Relaxed surfaces of H21Li21Pd16 (Pmmm)

Miller indices refer to the conventional cell with roughly a = 4.2 Å, b = 8.4 Å, c = 17.8 Å. A slab's termination, or an adsorbate's site, needn't be the most stable one. Unless it was free, the lattice is the bulk crystal's, which may come from another functional.

A (001) slab (42 H, 42 Li and 32 Pd atoms), relaxed in r2SCAN:
116
Lattice="4.1331 0 0 0 16.7618 0 0 0 32.1724" pbc="T T F"
Li 0 0 7.106
H 2.067 0 7.077
H 0 0 9.061
Li 2.067 0 9.058
H 2.067 2.123 9.16
H 0 4.211 9.158
H 2.067 6.294 9.159
H 0 8.381 9.162
H 2.067 10.468 9.159
H 0 12.551 9.158
H 2.067 14.638 9.16
Li 2.067 4.203 9.327
Li 0 6.298 9.321
Li 2.067 8.381 9.323
Li 0 10.464 9.321
Li 2.067 12.559 9.327
Li 0 2.151 9.359
Li 0 14.611 9.359
Pd 0 0 10.795
Pd 2.067 2.085 10.849
Pd 2.067 14.677 10.849
Pd 0 4.208 10.867
Pd 2.067 6.294 10.87
Pd 0 8.381 10.873
Pd 2.067 10.467 10.87
Pd 0 12.553 10.867
H 0 0 12.511
Li 2.067 0 12.592
Li 0 2.095 12.609
H 2.067 2.083 12.56
H 0 4.197 12.575
Li 2.067 4.191 12.625
Li 0 6.294 12.642
H 2.067 6.291 12.58
H 0 8.381 12.585
Li 2.067 8.381 12.644
Li 0 10.467 12.642
H 2.067 10.471 12.58
H 0 12.565 12.575
Li 2.067 12.571 12.625
Li 0 14.667 12.609
H 2.067 14.679 12.56
Pd 0 0 14.309
Pd 2.067 2.091 14.329
Pd 0 4.192 14.347
Pd 0 12.57 14.347
Pd 2.067 14.671 14.329
Pd 2.067 6.288 14.359
Pd 0 8.381 14.366
Pd 2.067 10.474 14.359
H 0 0 16.061
Li 2.067 0 16.068
Li 0 2.09 16.073
H 2.067 2.094 16.068
H 0 4.19 16.086
Li 2.067 4.19 16.086
Li 0 6.291 16.099
H 2.067 6.287 16.105
H 0 8.381 16.111
Li 2.067 8.381 16.105
Li 0 10.471 16.099
H 2.067 10.475 16.105
H 0 12.571 16.086
Li 2.067 12.571 16.086
Li 0 14.672 16.073
H 2.067 14.668 16.068
Pd 0 0 17.806
Pd 2.067 2.093 17.814
Pd 0 4.189 17.826
Pd 2.067 6.29 17.843
Pd 2.067 10.471 17.843
Pd 0 12.573 17.826
Pd 2.067 14.669 17.814
Pd 0 8.381 17.864
Li 2.067 0 19.528
Li 0 2.087 19.531
Li 2.067 4.19 19.547
Li 2.067 12.572 19.547
Li 0 14.675 19.531
H 0 0 19.587
H 2.067 2.09 19.593
H 0 4.184 19.598
Li 0 6.286 19.564
H 2.067 6.298 19.612
Li 2.067 8.381 19.58
Li 0 10.476 19.564
H 2.067 10.464 19.612
H 0 12.578 19.598
H 2.067 14.671 19.593
H 0 8.381 19.661
Pd 0 0 21.3
Pd 2.067 2.087 21.303
Pd 0 4.173 21.305
Pd 2.067 6.296 21.323
Pd 2.067 10.466 21.323
Pd 0 12.589 21.305
Pd 2.067 14.675 21.303
Pd 0 8.381 21.378
Li 2.067 0 22.849
Li 2.067 4.178 22.845
Li 0 6.23 22.813
Li 0 10.532 22.813
Li 2.067 12.584 22.845
Li 0 2.083 22.851
Li 0 14.679 22.851
H 0 0 23.01
H 2.067 2.087 23.013
H 0 4.17 23.015
H 2.067 6.258 23.013
H 2.067 10.504 23.013
H 0 12.592 23.015
H 2.067 14.675 23.013
H 0 8.381 23.112
Li 2.067 8.381 23.114
Li 0 8.381 25.067
H 2.067 8.381 25.096

A (010) slab (42 H, 42 Li and 32 Pd atoms), relaxed in r2SCAN with the first 58 atoms held:
116
Lattice="4.1331 0 0 0 17.8924 0 0 0 28.9606" pbc="T T F"
H 2.067 0 11.349
Li 0 6.75 11.291
H 2.067 6.918 11.319
H 2.067 10.975 11.319
Li 0 11.142 11.291
Li 0 0 11.358
Pd 2.067 1.743 11.351
Li 0 3.466 11.352
H 2.067 3.514 11.358
Pd 2.067 5.228 11.357
Pd 2.067 12.664 11.357
Li 0 14.426 11.352
H 2.067 14.378 11.358
Pd 2.067 16.149 11.351
H 0 0 13.44
Li 2.067 0 13.44
Pd 0 1.757 13.44
Li 2.067 3.478 13.44
H 0 3.557 13.44
Pd 0 5.276 13.44
H 0 7.005 13.44
Li 2.067 7.002 13.44
Li 0 8.946 13.44
H 2.067 8.946 13.44
H 0 10.887 13.44
Li 2.067 10.89 13.44
Pd 0 12.617 13.44
H 0 14.336 13.44
Li 2.067 14.414 13.44
Pd 0 16.136 13.44
Li 0 0 15.521
H 2.067 0 15.531
Pd 2.067 1.743 15.528
Li 0 3.466 15.527
H 2.067 3.514 15.521
Pd 2.067 5.228 15.522
Pd 2.067 12.664 15.522
Li 0 14.426 15.527
H 2.067 14.378 15.521
Pd 2.067 16.149 15.528
Li 0 6.75 15.589
H 2.067 6.918 15.561
H 2.067 10.975 15.561
Li 0 11.142 15.589
H 0 0 17.63
Li 2.067 0 17.63
Pd 0 1.737 17.63
H 0 3.5 17.63
Li 2.067 3.467 17.63
Pd 0 5.21 17.63
Li 2.067 6.794 17.63
H 0 6.919 17.63
H 0 10.974 17.63
Li 2.067 11.099 17.63
Pd 0 12.683 17.63
H 0 14.392 17.63
Li 2.067 14.426 17.63
Pd 0 16.156 17.63
H 2.067 3.132 6.201
H 2.067 14.76 6.201
Li 0 3.144 6.561
Li 0 14.749 6.561
Li 0 6.175 6.886
Li 0 11.718 6.886
H 2.067 6.301 7.031
H 2.067 11.591 7.031
Li 0 0 7.104
Pd 2.067 4.627 7.096
Pd 2.067 13.265 7.096
Pd 2.067 1.745 7.25
Pd 2.067 16.147 7.25
H 2.067 0 7.419
Li 2.067 6.585 9.055
H 0 6.83 9.116
H 0 11.062 9.116
Li 2.067 11.308 9.055
Pd 0 5.125 9.22
Pd 0 12.768 9.22
Li 2.067 0 9.33
Pd 0 1.724 9.278
H 0 3.445 9.259
Li 2.067 3.398 9.301
H 0 14.448 9.259
Li 2.067 14.494 9.301
Pd 0 16.168 9.278
H 0 0 9.359
Li 0 0 19.73
H 2.067 0 19.693
Pd 2.067 1.753 19.713
H 2.067 3.538 19.719
Pd 2.067 5.254 19.747
Li 0 6.78 19.719
H 2.067 6.963 19.718
H 2.067 10.929 19.718
Li 0 11.113 19.719
Pd 2.067 12.639 19.747
H 2.067 14.355 19.719
Pd 2.067 16.139 19.713
Li 0 3.492 19.754
Li 0 14.401 19.754
Pd 0 1.756 21.733
Pd 0 16.137 21.733
H 0 0 21.784
Li 2.067 0 21.809
Pd 0 5.263 21.809
Li 2.067 7.017 21.789
Li 2.067 10.875 21.789
Pd 0 12.629 21.809
H 0 3.522 21.867
Li 2.067 3.492 21.868
H 0 6.964 21.881
H 0 10.929 21.881
H 0 14.37 21.867
Li 2.067 14.4 21.868
H 2.067 8.946 22.289
Li 0 8.946 22.472

A (001) slab (21 H, 21 Li and 16 Pd atoms), relaxed in r2SCAN with the first 24 atoms held:
58
Lattice="4.1331 0 0 0 8.3809 0 0 0 30.2313" pbc="T T F"
Pd 0 0 12.388
Pd 2.067 2.088 12.402
Pd 0 4.19 12.409
Pd 2.067 6.293 12.402
H 0 0 14.145
Li 2.067 0 14.145
Li 0 2.081 14.145
H 2.067 2.091 14.145
H 0 4.19 14.145
Li 2.067 4.19 14.145
Li 0 6.3 14.145
H 2.067 6.29 14.145
Pd 0 0 15.902
Pd 2.067 2.088 15.888
Pd 0 4.19 15.882
Pd 2.067 6.293 15.888
Li 2.067 0 17.624
Li 0 2.087 17.612
H 0 4.19 17.645
Li 2.067 4.19 17.612
Li 0 6.294 17.612
H 0 0 17.702
H 2.067 2.081 17.659
H 2.067 6.3 17.659
H 0 0 7.195
H 2.067 2.095 7.2
H 0 4.19 7.207
H 2.067 6.286 7.2
Li 2.067 0 7.361
Li 0 2.094 7.365
Li 2.067 4.19 7.369
Li 0 6.286 7.365
Pd 0 0 8.905
Pd 2.067 2.095 8.909
Pd 0 4.19 8.915
Pd 2.067 6.286 8.909
H 0 0 10.614
H 2.067 2.092 10.62
H 0 4.19 10.628
H 2.067 6.289 10.62
Li 2.067 0 10.669
Li 0 2.094 10.678
Li 2.067 4.19 10.686
Li 0 6.287 10.678
Pd 0 0 19.419
Pd 2.067 2.076 19.369
Pd 0 4.19 19.351
Pd 2.067 6.304 19.369
Li 0 2.139 20.866
Li 2.067 4.19 20.894
Li 0 6.242 20.866
H 2.067 2.115 21.06
H 0 4.19 21.064
H 2.067 6.266 21.06
H 0 0 21.156
Li 2.067 0 21.16
Li 0 0 23.116
H 2.067 0 23.142

A (010) slab (42 H, 42 Li and 32 Pd atoms), relaxed in r2SCAN with the first 58 atoms held:
116
Lattice="4.1331 0 0 0 17.8924 0 0 0 29.0005" pbc="T T F"
H 0 0 11.33
Li 2.067 0 11.33
Pd 0 1.757 11.33
Li 2.067 3.478 11.33
H 0 3.557 11.33
Pd 0 5.276 11.33
H 0 7.005 11.33
Li 2.067 7.002 11.33
Li 0 8.946 11.33
H 2.067 8.946 11.33
H 0 10.887 11.33
Li 2.067 10.89 11.33
Pd 0 12.617 11.33
H 0 14.336 11.33
Li 2.067 14.414 11.33
Pd 0 16.136 11.33
Li 0 0 13.412
H 2.067 0 13.421
Pd 2.067 1.743 13.419
Li 0 3.466 13.418
H 2.067 3.514 13.412
Pd 2.067 5.228 13.413
Pd 2.067 12.664 13.413
Li 0 14.426 13.418
H 2.067 14.378 13.412
Pd 2.067 16.149 13.419
Li 0 6.75 13.48
H 2.067 6.918 13.451
H 2.067 10.975 13.451
Li 0 11.142 13.48
H 0 0 15.521
Li 2.067 0 15.521
Pd 0 1.737 15.521
H 0 3.5 15.521
Li 2.067 3.467 15.521
Pd 0 5.21 15.521
Li 2.067 6.794 15.521
H 0 6.919 15.521
H 0 10.974 15.521
Li 2.067 11.099 15.521
Pd 0 12.683 15.521
H 0 14.392 15.521
Li 2.067 14.426 15.521
Pd 0 16.156 15.521
Li 0 0 17.63
H 2.067 0 17.62
Pd 2.067 1.743 17.623
Li 0 3.466 17.624
H 2.067 3.514 17.63
Pd 2.067 5.228 17.629
Li 0 6.75 17.562
H 2.067 6.918 17.59
H 2.067 10.975 17.59
Li 0 11.142 17.562
Pd 2.067 12.664 17.629
Li 0 14.426 17.624
H 2.067 14.378 17.63
Pd 2.067 16.149 17.623
H 0 3.115 6.174
H 0 14.778 6.174
Li 2.067 3.132 6.536
Li 2.067 14.76 6.536
Li 2.067 6.156 6.859
Li 2.067 11.736 6.859
H 0 6.287 6.969
H 0 11.605 6.969
Li 2.067 0 7.092
Pd 0 4.612 7.064
Pd 0 13.28 7.064
Pd 0 1.741 7.233
Pd 0 16.152 7.233
H 0 0 7.408
Li 0 6.558 8.96
Li 0 11.335 8.96
H 2.067 6.832 9.067
H 2.067 11.06 9.067
Pd 2.067 5.141 9.215
Pd 2.067 12.752 9.215
Li 0 0 9.321
H 2.067 0 9.333
Pd 2.067 1.731 9.264
Li 0 3.406 9.282
H 2.067 3.453 9.255
H 2.067 14.439 9.255
Li 0 14.487 9.282
Pd 2.067 16.161 9.264
H 0 0 19.626
Li 2.067 0 19.644
Pd 0 1.753 19.7
Li 2.067 3.425 19.652
Pd 0 5.213 19.741
Pd 0 12.679 19.741
Li 2.067 14.467 19.652
Pd 0 16.139 19.7
H 0 3.512 19.75
H 0 6.949 19.775
H 0 10.944 19.775
H 0 14.38 19.75
Li 2.067 6.891 19.917
Li 2.067 11.002 19.917
Li 0 8.946 20.056
H 2.067 8.946 20.145
H 2.067 0 21.563
Pd 2.067 1.75 21.714
Pd 2.067 16.142 21.714
Li 0 0 21.844
Pd 2.067 4.654 21.826
Pd 2.067 13.238 21.826
H 2.067 6.32 21.903
H 2.067 11.572 21.903
Li 0 6.134 22.155
Li 0 11.759 22.155
Li 0 3.151 22.348
Li 0 14.741 22.348
H 2.067 3.164 22.727
H 2.067 14.728 22.727

A (101) slab (63 H, 63 Li and 48 Pd atoms), relaxed in r2SCAN with the first 76 atoms held:
174
Lattice="8.3809 0 0 0 18.3635 0 0 0 27.9377" pbc="T T F"
Li 0 1.994 11.513
H 2.081 2.029 11.521
Li 4.19 1.982 11.51
H 6.3 2.029 11.521
Pd 0 11.363 11.556
Pd 4.19 11.427 11.571
Pd 2.082 3.699 11.907
Pd 6.299 3.699 11.907
H 0 13.038 11.943
Li 2.087 13.126 11.963
H 4.19 13.093 11.956
Li 6.294 13.126 11.963
Li 4.19 5.224 12.259
H 2.121 5.345 12.287
H 6.26 5.345 12.287
Li 0 5.427 12.306
Pd 0 14.791 12.348
Pd 4.19 14.811 12.353
H 0 7.321 12.744
H 0 16.503 12.744
Li 2.081 16.503 12.744
H 4.19 16.503 12.744
Li 6.3 16.503 12.744
Pd 0 18.215 13.139
Pd 4.19 18.195 13.134
Li 0 9.215 13.181
H 2.121 9.298 13.2
H 6.26 9.298 13.2
Li 4.19 9.419 13.228
Li 2.087 1.517 13.524
H 4.19 1.55 13.531
Li 6.294 1.517 13.524
H 0 1.605 13.544
Pd 2.082 10.944 13.58
Pd 6.299 10.944 13.58
Pd 4.19 3.216 13.916
Pd 0 3.28 13.931
Li 0 12.649 13.974
H 2.081 12.614 13.966
H 6.3 12.614 13.966
Li 4.19 12.66 13.977
Li 2.149 4.717 14.263
Li 6.232 4.717 14.263
H 4.19 4.881 14.301
H 0 4.965 14.32
Pd 2.088 14.339 14.365
Pd 6.293 14.339 14.365
Li 0 6.856 14.757
Li 0 16.038 14.757
H 2.091 16.038 14.757
Li 4.19 16.038 14.757
H 6.29 16.038 14.757
Pd 2.088 17.736 15.15
Pd 6.293 17.736 15.15
H 0 8.747 15.194
H 4.19 8.832 15.213
Li 2.149 8.996 15.251
Li 6.232 8.996 15.251
Li 0 1.064 15.54
H 2.081 1.099 15.548
Li 4.19 1.052 15.537
H 6.3 1.099 15.548
Pd 0 10.432 15.583
Pd 4.19 10.497 15.598
Pd 2.082 2.768 15.934
Pd 6.299 2.768 15.934
H 0 12.107 15.97
Li 2.087 12.195 15.99
H 4.19 12.163 15.983
Li 6.294 12.195 15.99
Li 4.19 4.294 16.286
H 2.121 4.415 16.314
H 6.26 4.415 16.314
Li 0 4.497 16.333
Pd 0 13.861 16.375
Pd 4.19 13.881 16.38
Li 2.098 11.557 6.968
Li 6.283 11.557 6.968
H 0 14.672 7.034
H 0 11.384 7.092
H 4.19 11.401 7.109
H 4.19 14.686 7.062
Pd 0 12.998 7.531
Pd 4.19 13.013 7.549
Li 2.096 14.554 7.495
Li 6.285 14.554 7.495
Pd 0 15.755 8.387
Pd 4.19 15.791 8.396
H 4.19 2.512 8.688
Li 2.1 17.496 8.663
Li 6.281 17.496 8.663
H 0 17.462 8.826
H 4.19 17.489 8.904
H 2.094 10.394 9.003
H 6.286 10.394 9.003
Li 0 10.692 8.962
Li 4.19 10.674 8.987
Pd 0 0.784 9.189
Pd 4.19 0.853 9.161
Li 2.062 2.425 9.329
Li 6.319 2.425 9.329
H 0 2.522 9.428
Pd 2.097 12.03 9.481
Pd 6.284 12.03 9.481
Pd 4.19 3.844 9.786
Pd 0 4.204 9.935
H 2.094 13.651 9.925
H 6.287 13.651 9.925
Li 0 13.668 9.98
Li 4.19 13.692 9.983
Li 2.215 5.435 10.057
Li 6.165 5.435 10.057
H 0 5.906 10.127
H 4.19 5.477 10.192
Pd 2.089 15.317 10.356
Pd 6.292 15.317 10.356
Li 0 17.005 10.774
H 2.088 16.99 10.796
Li 4.19 17.01 10.779
H 6.293 16.99 10.796
Li 0 7.678 10.992
Pd 2.093 0.327 11.14
Pd 6.288 0.327 11.14
H 0 9.658 11.067
Li 2.145 10.024 11.106
Li 6.236 10.024 11.106
H 4.19 9.781 11.157
H 0 15.588 16.718
Li 2.089 15.573 16.735
H 4.19 15.589 16.722
Li 6.292 15.573 16.735
H 0 6.448 16.786
Pd 4.19 17.266 17.143
Li 0 8.389 17.176
Pd 0 17.266 17.154
H 2.104 8.5 17.27
H 6.277 8.5 17.27
Li 4.19 8.65 17.375
Li 2.093 0.554 17.541
Li 6.288 0.554 17.541
H 0 0.571 17.645
H 4.19 0.585 17.575
Pd 2.066 10.118 17.628
Pd 6.315 10.118 17.628
Pd 0 2.235 17.953
Pd 4.19 2.226 17.984
Li 0 11.764 18.116
Li 4.19 11.759 18.104
H 0 3.908 18.217
H 2.085 11.744 18.228
H 6.296 11.744 18.228
Pd 2.092 13.468 18.327
Pd 6.289 13.468 18.327
Li 2.118 3.649 18.397
Li 6.263 3.649 18.397
H 4.19 3.883 18.372
Li 0 5.909 18.642
H 2.095 15.163 18.671
H 6.286 15.163 18.671
Li 0 15.124 18.83
Li 4.19 15.129 18.834
Pd 2.095 16.845 19.135
Pd 6.286 16.845 19.135
Li 0 18.25 19.824
Li 4.19 18.297 19.766
Pd 2.054 1.457 19.95
Pd 6.327 1.457 19.95
H 2.079 3.081 20.251
H 6.302 3.081 20.251
H 0 5.338 20.251
H 2.102 18.122 20.289
H 6.278 18.122 20.289
Li 4.19 2.932 20.446
Li 0 3.537 20.365

A (021) slab (63 H, 63 Li and 48 Pd atoms), relaxed in r2SCAN with the first 110 atoms held:
174
Lattice="4.1331 0 0 0 36.753 0 0 0 30.5133" pbc="T T F"
H 0 1.911 11.621
Li 2.067 1.911 11.621
H 0 20.288 11.621
Li 2.067 20.288 11.621
Pd 0 0.201 12.021
Pd 0 18.597 12.017
H 2.067 9.13 12.108
Li 0 27.326 12.069
H 2.067 27.495 12.058
Li 0 8.974 12.174
H 0 16.88 12.419
Li 2.067 16.912 12.411
H 0 35.201 12.432
Li 2.067 35.277 12.414
Pd 2.067 7.476 12.456
Pd 2.067 25.859 12.481
H 2.067 5.807 12.846
Pd 0 15.215 12.809
Pd 0 33.527 12.824
Li 0 5.762 12.863
Li 0 24.142 12.878
H 2.067 24.19 12.873
H 0 13.551 13.198
Li 2.067 13.673 13.17
H 0 31.844 13.218
Li 2.067 31.846 13.217
Pd 2.067 4.085 13.256
Pd 2.067 22.464 13.27
Li 0 2.386 13.647
H 2.067 2.388 13.657
Li 0 20.769 13.674
H 2.067 20.766 13.665
Li 0 29.954 13.661
H 2.067 29.954 13.661
Pd 2.067 0.69 14.051
H 0 9.603 14.123
Pd 2.067 19.07 14.065
H 0 28.064 14.103
Li 2.067 28.061 14.104
Li 2.067 9.481 14.152
H 2.067 35.717 14.448
Li 0 35.765 14.443
Pd 0 7.939 14.513
H 2.067 17.347 14.476
Li 0 17.392 14.459
Pd 0 26.38 14.498
Pd 2.067 34.049 14.84
Li 2.067 6.242 14.91
H 0 6.275 14.903
Pd 2.067 15.678 14.865
Li 2.067 24.63 14.907
H 0 24.706 14.89
Li 0 14.181 15.147
H 2.067 14.024 15.213
Pd 0 4.557 15.305
Pd 0 22.954 15.3
H 2.067 32.412 15.263
Li 0 32.582 15.252
H 0 2.867 15.701
Li 2.067 2.867 15.701
H 0 21.243 15.701
Li 2.067 21.243 15.701
Pd 0 1.176 16.097
Li 0 9.905 16.149
H 2.067 10.074 16.138
Pd 0 19.533 16.101
H 2.067 28.462 16.188
Li 0 28.306 16.254
H 0 17.78 16.512
Li 2.067 17.856 16.494
Pd 2.067 26.808 16.536
H 0 36.212 16.499
Li 2.067 36.245 16.491
Pd 2.067 8.438 16.561
Pd 0 16.106 16.904
Li 0 25.094 16.943
H 2.067 25.14 16.926
Pd 0 34.547 16.889
Li 0 6.721 16.958
H 2.067 6.769 16.953
Li 2.067 33.005 17.25
H 0 14.423 17.298
Li 2.067 14.425 17.297
Pd 2.067 23.417 17.336
H 0 32.883 17.278
Pd 2.067 5.043 17.35
H 2.067 3.345 17.745
Li 0 12.533 17.741
H 2.067 12.533 17.741
Li 0 21.718 17.727
H 2.067 21.72 17.737
Li 0 3.348 17.754
Pd 2.067 1.649 18.145
Pd 2.067 20.022 18.131
H 0 10.643 18.183
Li 2.067 10.64 18.184
Li 2.067 28.813 18.232
H 0 28.935 18.203
Li 0 18.344 18.524
H 2.067 18.296 18.529
Li 0 36.724 18.539
Pd 0 8.959 18.578
Pd 0 27.271 18.593
H 2.067 36.679 18.556
Pd 2.067 16.628 18.92
Pd 2.067 35.01 18.946
Li 2.067 7.209 18.988
H 0 7.285 18.97
H 0 25.607 18.983
Li 2.067 25.574 18.99
Pd 0 20.869 7.419
H 0 19.154 7.625
Li 2.067 19.237 7.598
Li 0 26.277 7.941
H 2.067 26.433 7.866
Pd 0 17.497 8.046
H 0 15.738 8.27
Li 2.067 15.801 8.313
Pd 2.067 24.828 8.386
Pd 0 14.096 8.788
Li 0 23.153 8.766
H 2.067 23.175 8.762
Li 0 10.425 8.962
H 2.067 10.464 9.143
H 0 12.447 9.162
Li 2.067 12.425 9.24
Pd 2.067 21.476 9.187
Li 0 19.717 9.622
H 2.067 19.8 9.656
H 0 8.68 10.016
Pd 2.067 18.057 10.001
Li 2.067 26.823 10.002
H 0 26.998 10
Li 2.067 8.737 10.08
Li 0 16.347 10.369
H 2.067 16.308 10.396
Pd 0 25.342 10.402
Pd 0 7.038 10.456
H 0 5.332 10.78
Li 2.067 5.286 10.768
Pd 2.067 14.636 10.782
Li 2.067 23.647 10.81
H 0 23.682 10.819
H 2.067 12.972 11.226
Li 0 13.164 11.18
Pd 0 21.971 11.222
Pd 0 3.636 11.291
Li 0 33.548 19.302
H 2.067 15.006 19.362
Pd 0 23.912 19.356
H 2.067 33.387 19.386
Li 0 15.238 19.467
H 0 22.208 19.68
Li 2.067 22.23 19.702
Pd 0 20.548 20.136
H 2.067 29.091 20.286
Li 2.067 18.907 20.505
Li 0 29.021 20.451
H 0 18.886 20.557
Pd 2.067 27.479 20.707
Pd 0 17.278 21.022
Li 0 25.999 21.291
Pd 2.067 24.408 21.351
H 0 15.658 21.553
Li 2.067 15.933 21.568
H 2.067 22.7 21.58
H 2.067 26.088 21.736
Li 0 22.715 21.849
Pd 2.067 20.997 22.101
Pd 2.067 18.314 22.954
Li 0 19.883 23.212
H 2.067 16.714 23.458
H 2.067 19.979 23.52
Li 0 16.871 23.56
